Relaxed structures from a DFT study of the reaction C2H4(g) → C2H4* (addition to dangling bonds; one C atom bonds to each site) at neighbouring atoms of two dimers in one row (bare Ge and bare Ge) on clean Si(001)-2×1

They can include metastable forms and reference structures, such as a clean host or a free molecule. Learned potentials proposed many of the starting structures, and made any amorphous part.

A slab (C2Ge2H36Si110), relaxed in r2SCAN+rVV10 with the first 64 atoms held:
150
Lattice="15.3748 0 0 0 15.3748 0 0 0 25" pbc="T T F"
H 1.922 0.789 6
H 5.766 0.789 6
H 9.609 0.789 6
H 13.453 0.789 6
H 1.922 3.055 6
H 5.766 3.055 6
H 9.609 3.055 6
H 13.453 3.055 6
H 1.922 4.633 6
H 5.766 4.633 6
H 9.609 4.633 6
H 13.453 4.633 6
H 1.922 6.899 6
H 5.766 6.899 6
H 9.609 6.899 6
H 13.453 6.899 6
H 1.922 8.476 6
H 5.766 8.476 6
H 9.609 8.476 6
H 13.453 8.476 6
H 1.922 10.742 6
H 5.766 10.742 6
H 9.609 10.742 6
H 13.453 10.742 6
H 1.922 12.32 6
H 5.766 12.32 6
H 9.609 12.32 6
H 13.453 12.32 6
H 1.922 14.586 6
H 5.766 14.586 6
H 9.609 14.586 6
H 13.453 14.586 6
Si 1.922 1.922 6.968
Si 5.766 1.922 6.968
Si 9.609 1.922 6.968
Si 13.453 1.922 6.968
Si 1.922 5.766 6.968
Si 5.766 5.766 6.968
Si 9.609 5.766 6.968
Si 13.453 5.766 6.968
Si 1.922 9.609 6.968
Si 5.766 9.609 6.968
Si 9.609 9.609 6.968
Si 13.453 9.609 6.968
Si 1.922 13.453 6.968
Si 5.766 13.453 6.968
Si 9.609 13.453 6.968
Si 13.453 13.453 6.968
Si 0 1.922 8.327
Si 3.844 1.922 8.327
Si 7.687 1.922 8.327
Si 11.531 1.922 8.327
Si 0 5.766 8.327
Si 3.844 5.766 8.327
Si 7.687 5.766 8.327
Si 11.531 5.766 8.327
Si 0 9.609 8.327
Si 3.844 9.609 8.327
Si 7.687 9.609 8.327
Si 11.531 9.609 8.327
Si 0 13.453 8.327
Si 3.844 13.453 8.327
Si 7.687 13.453 8.327
Si 11.531 13.453 8.327
Si 3.907 0.001 9.68
Si 7.673 -0.001 9.688
Si 11.59 -0.001 9.686
Si 15.357 0 9.684
Si 3.86 3.843 9.684
Si 7.628 3.845 9.685
Si 11.549 3.841 9.683
Si 15.31 3.843 9.681
Si 3.909 7.687 9.681
Si 7.672 7.689 9.687
Si 11.591 7.689 9.683
Si 15.357 7.687 9.684
Si 3.862 11.532 9.684
Si 7.628 11.53 9.685
Si 11.55 11.533 9.682
Si 15.311 11.531 9.68
Si 1.953 0.001 10.939
Si 1.89 3.844 10.939
Si 9.586 3.845 10.945
Si 1.954 7.687 10.937
Si 9.639 7.697 10.948
Si 1.891 11.531 10.939
Si 9.587 11.528 10.943
Si 9.638 15.367 10.955
Si 5.791 0.002 11.139
Si 13.48 0.001 11.139
Si 5.736 3.843 11.14
Si 13.424 3.843 11.139
Si 5.793 7.688 11.141
Si 13.48 7.686 11.138
Si 5.737 11.533 11.141
Si 13.426 11.53 11.136
Si 1.919 1.922 12.267
Si 9.606 1.922 12.274
Si 1.919 5.767 12.266
Si 9.612 5.767 12.262
Si 1.919 9.608 12.265
Si 9.603 9.621 12.277
Si 9.602 13.44 12.281
Si 1.92 13.453 12.265
Si 5.763 1.922 12.55
Si 13.448 1.922 12.548
Si 5.766 5.763 12.548
Si 13.442 5.764 12.544
Si 5.768 9.61 12.547
Si 13.444 9.609 12.54
Si 5.763 13.458 12.547
Si 13.452 13.452 12.543
Si 3.734 1.815 13.803
Si 11.423 1.817 13.807
Si 0.101 2.028 13.8
Si 7.786 2.028 13.809
Si 7.814 5.635 13.757
Si 0.097 5.656 13.796
Si 3.737 5.873 13.8
Si 11.419 5.888 13.806
Si 3.737 9.504 13.797
Si 11.427 9.49 13.808
Si 0.098 9.716 13.794
Si 7.803 9.742 13.773
Si 0.103 13.344 13.798
Si 7.781 13.357 13.811
Si 11.431 13.542 13.803
Si 3.736 13.564 13.801
Si 0.982 -0.001 14.536
Si 8.678 0.002 14.525
Si 2.847 3.844 14.533
Si 10.543 3.853 14.525
Si 0.973 7.686 14.533
Si 2.85 11.533 14.53
Si 10.557 11.516 14.546
Ge 8.519 7.689 14.791
Si 8.318 3.851 15.237
Si 10.899 15.366 15.249
Si 3.206 0.001 15.26
Si 0.624 3.845 15.257
Si 3.199 7.689 15.254
Si 10.989 7.688 15.342
Si 0.626 11.529 15.254
Ge 8.268 11.534 15.385
H 6.412 6.683 16.415
H 6.328 8.53 16.371
C 6.902 7.635 16.581
C 8.13 7.701 17.163
H 8.575 8.653 17.429
H 8.655 6.805 17.471

A slab (C2Ge2H38Si110), relaxed in r2SCAN+rVV10 with the first 64 atoms held:
152
Lattice="15.3748 0 0 0 15.3748 0 0 0 25" pbc="T T F"
H 1.922 0.789 6
H 5.766 0.789 6
H 9.609 0.789 6
H 13.453 0.789 6
H 1.922 3.055 6
H 5.766 3.055 6
H 9.609 3.055 6
H 13.453 3.055 6
H 1.922 4.633 6
H 5.766 4.633 6
H 9.609 4.633 6
H 13.453 4.633 6
H 1.922 6.899 6
H 5.766 6.899 6
H 9.609 6.899 6
H 13.453 6.899 6
H 1.922 8.476 6
H 5.766 8.476 6
H 9.609 8.476 6
H 13.453 8.476 6
H 1.922 10.742 6
H 5.766 10.742 6
H 9.609 10.742 6
H 13.453 10.742 6
H 1.922 12.32 6
H 5.766 12.32 6
H 9.609 12.32 6
H 13.453 12.32 6
H 1.922 14.586 6
H 5.766 14.586 6
H 9.609 14.586 6
H 13.453 14.586 6
Si 1.922 1.922 6.968
Si 5.766 1.922 6.968
Si 9.609 1.922 6.968
Si 13.453 1.922 6.968
Si 1.922 5.766 6.968
Si 5.766 5.766 6.968
Si 9.609 5.766 6.968
Si 13.453 5.766 6.968
Si 1.922 9.609 6.968
Si 5.766 9.609 6.968
Si 9.609 9.609 6.968
Si 13.453 9.609 6.968
Si 1.922 13.453 6.968
Si 5.766 13.453 6.968
Si 9.609 13.453 6.968
Si 13.453 13.453 6.968
Si 0 1.922 8.327
Si 3.844 1.922 8.327
Si 7.687 1.922 8.327
Si 11.531 1.922 8.327
Si 0 5.766 8.327
Si 3.844 5.766 8.327
Si 7.687 5.766 8.327
Si 11.531 5.766 8.327
Si 0 9.609 8.327
Si 3.844 9.609 8.327
Si 7.687 9.609 8.327
Si 11.531 9.609 8.327
Si 0 13.453 8.327
Si 3.844 13.453 8.327
Si 7.687 13.453 8.327
Si 11.531 13.453 8.327
Si 15.347 0 9.69
Si 3.866 3.846 9.694
Si 7.631 3.848 9.695
Si 11.529 3.85 9.7
Si 15.308 3.843 9.683
Si 3.9 7.679 9.669
Si 7.669 7.684 9.677
Si 11.602 7.676 9.668
Si 15.362 7.684 9.682
Si 3.86 11.538 9.676
Si 7.638 11.532 9.679
Si 11.57 11.544 9.667
Si 15.32 11.535 9.676
Si 3.906 15.373 9.687
Si 7.67 15.372 9.694
Si 11.567 15.367 9.703
Si 1.947 0.002 10.94
Si 1.889 3.842 10.941
Si 1.955 7.685 10.938
Si 9.649 7.665 10.912
Si 1.897 11.533 10.938
Si 9.611 11.558 10.913
Si 9.568 3.872 10.994
Si 9.613 15.35 10.995
Si 13.418 3.841 11.141
Si 5.777 7.664 11.115
Si 13.484 7.681 11.129
Si 5.738 11.547 11.119
Si 13.441 11.543 11.129
Si 5.746 3.851 11.161
Si 5.794 15.371 11.152
Si 13.465 15.373 11.151
Si 9.709 9.611 12.146
Si 1.917 1.921 12.271
Si 9.594 1.924 12.293
Si 1.917 5.765 12.268
Si 9.546 5.808 12.328
Si 1.94 9.609 12.262
Si 9.593 13.414 12.333
Si 1.914 13.454 12.266
Si 13.451 5.765 12.545
Si 5.739 9.604 12.465
Si 13.489 9.61 12.513
Si 5.763 1.92 12.561
Si 13.439 1.924 12.559
Si 5.778 5.775 12.582
Si 5.764 13.445 12.567
Si 13.434 13.452 12.562
Si 7.849 9.592 13.484
Si 11.459 9.613 13.719
Si 3.733 1.817 13.809
Si 11.411 1.824 13.825
Si 0.098 2.025 13.805
Si 7.783 2.019 13.829
Si 0.101 5.656 13.806
Si 11.417 5.827 13.796
Si 3.734 5.873 13.801
Si 3.758 9.503 13.796
Si 0.122 9.715 13.787
Si 0.097 13.342 13.8
Si 11.401 13.494 13.824
Si 3.728 13.563 13.8
Si 7.778 5.767 13.907
Si 7.757 13.343 13.895
Si 2.849 3.846 14.542
Si 0.993 7.685 14.533
Si 2.856 11.528 14.527
Si 0.982 15.37 14.539
Si 8.693 0.001 14.58
Si 10.484 3.834 14.567
Si 10.802 7.756 15.001
Ge 8.353 7.864 15.019
Ge 8.439 11.285 15.029
Si 10.877 11.506 14.967
Si 10.913 15.355 15.234
Si 3.207 0 15.263
Si 0.623 3.84 15.261
Si 8.273 3.859 15.252
Si 3.219 7.69 15.256
Si 0.631 11.525 15.254
H 11.379 7.773 16.377
H 6.468 8.729 16.439
H 11.391 11.437 16.368
C 7.543 8.841 16.605
C 7.912 10.331 16.752
H 7.086 10.877 17.21
H 8.784 10.45 17.396
H 7.794 8.305 17.522

A slab (C2Ge2H36Si110), relaxed in r2SCAN+rVV10 with the first 64 atoms held:
150
Lattice="15.3748 0 0 0 15.3748 0 0 0 25" pbc="T T F"
H 1.922 0.789 6
H 5.766 0.789 6
H 9.609 0.789 6
H 13.453 0.789 6
H 1.922 3.055 6
H 5.766 3.055 6
H 9.609 3.055 6
H 13.453 3.055 6
H 1.922 4.633 6
H 5.766 4.633 6
H 9.609 4.633 6
H 13.453 4.633 6
H 1.922 6.899 6
H 5.766 6.899 6
H 9.609 6.899 6
H 13.453 6.899 6
H 1.922 8.476 6
H 5.766 8.476 6
H 9.609 8.476 6
H 13.453 8.476 6
H 1.922 10.742 6
H 5.766 10.742 6
H 9.609 10.742 6
H 13.453 10.742 6
H 1.922 12.32 6
H 5.766 12.32 6
H 9.609 12.32 6
H 13.453 12.32 6
H 1.922 14.586 6
H 5.766 14.586 6
H 9.609 14.586 6
H 13.453 14.586 6
Si 1.922 1.922 6.968
Si 5.766 1.922 6.968
Si 9.609 1.922 6.968
Si 13.453 1.922 6.968
Si 1.922 5.766 6.968
Si 5.766 5.766 6.968
Si 9.609 5.766 6.968
Si 13.453 5.766 6.968
Si 1.922 9.609 6.968
Si 5.766 9.609 6.968
Si 9.609 9.609 6.968
Si 13.453 9.609 6.968
Si 1.922 13.453 6.968
Si 5.766 13.453 6.968
Si 9.609 13.453 6.968
Si 13.453 13.453 6.968
Si 0 1.922 8.327
Si 3.844 1.922 8.327
Si 7.687 1.922 8.327
Si 11.531 1.922 8.327
Si 0 5.766 8.327
Si 3.844 5.766 8.327
Si 7.687 5.766 8.327
Si 11.531 5.766 8.327
Si 0 9.609 8.327
Si 3.844 9.609 8.327
Si 7.687 9.609 8.327
Si 11.531 9.609 8.327
Si 0 13.453 8.327
Si 3.844 13.453 8.327
Si 7.687 13.453 8.327
Si 11.531 13.453 8.327
Si 3.905 -0.001 9.686
Si 15.347 0.001 9.688
Si 3.866 3.846 9.693
Si 7.629 3.848 9.693
Si 15.308 3.844 9.681
Si 11.527 3.85 9.7
Si 3.901 7.678 9.668
Si 7.674 7.684 9.681
Si 11.602 7.676 9.671
Si 15.364 7.685 9.681
Si 3.86 11.539 9.675
Si 7.641 11.532 9.682
Si 11.569 11.544 9.669
Si 15.322 11.535 9.676
Si 7.668 15.372 9.693
Si 11.565 15.366 9.704
Si 1.946 0.002 10.938
Si 1.888 3.842 10.939
Si 1.956 7.685 10.937
Si 9.653 7.658 10.924
Si 1.898 11.533 10.938
Si 9.615 11.553 10.923
Si 9.565 3.871 10.991
Si 9.608 15.349 10.996
Si 13.466 0.001 11.148
Si 13.419 3.842 11.138
Si 5.778 7.66 11.113
Si 13.487 7.682 11.128
Si 5.737 11.549 11.117
Si 13.442 11.544 11.128
Si 5.793 -0.001 11.15
Si 5.745 3.851 11.16
Si 9.708 9.606 12.161
Si 1.914 1.922 12.268
Si 9.588 1.924 12.287
Si 1.917 5.764 12.265
Si 9.545 5.801 12.34
Si 1.942 9.609 12.26
Si 9.589 13.411 12.341
Si 1.915 13.455 12.264
Si 13.459 5.766 12.541
Si 5.733 9.603 12.457
Si 13.5 9.612 12.51
Si 5.763 1.921 12.562
Si 13.441 1.927 12.554
Si 5.778 5.772 12.582
Si 5.762 13.449 12.565
Si 13.442 13.455 12.558
Si 7.834 9.588 13.481
Si 11.484 9.615 13.73
Si 3.729 1.815 13.804
Si 11.41 1.837 13.809
Si 0.097 2.028 13.804
Si 7.783 2.029 13.831
Si 0.105 5.656 13.806
Si 11.434 5.831 13.8
Si 3.733 5.872 13.798
Si 3.759 9.501 13.794
Si 0.128 9.717 13.788
Si 0.101 13.343 13.8
Si 11.415 13.516 13.82
Si 3.728 13.567 13.799
Si 7.774 5.757 13.913
Si 7.75 13.347 13.898
Si 2.846 3.845 14.538
Si 0.996 7.685 14.533
Si 2.862 11.53 14.524
Si 0.98 15.373 14.539
Si 8.688 0.007 14.573
Si 10.494 3.846 14.562
Si 10.849 11.521 14.901
Si 10.785 7.754 14.965
Ge 8.335 7.859 15.015
Ge 8.421 11.284 15.026
Si 10.907 15.373 15.221
Si 3.204 0.002 15.264
Si 0.622 3.841 15.264
Si 8.285 3.86 15.268
Si 3.222 7.688 15.255
Si 0.64 11.526 15.253
H 6.463 8.731 16.442
C 7.539 8.837 16.604
C 7.918 10.324 16.752
H 7.102 10.871 17.227
H 8.803 10.435 17.38
H 7.792 8.298 17.518
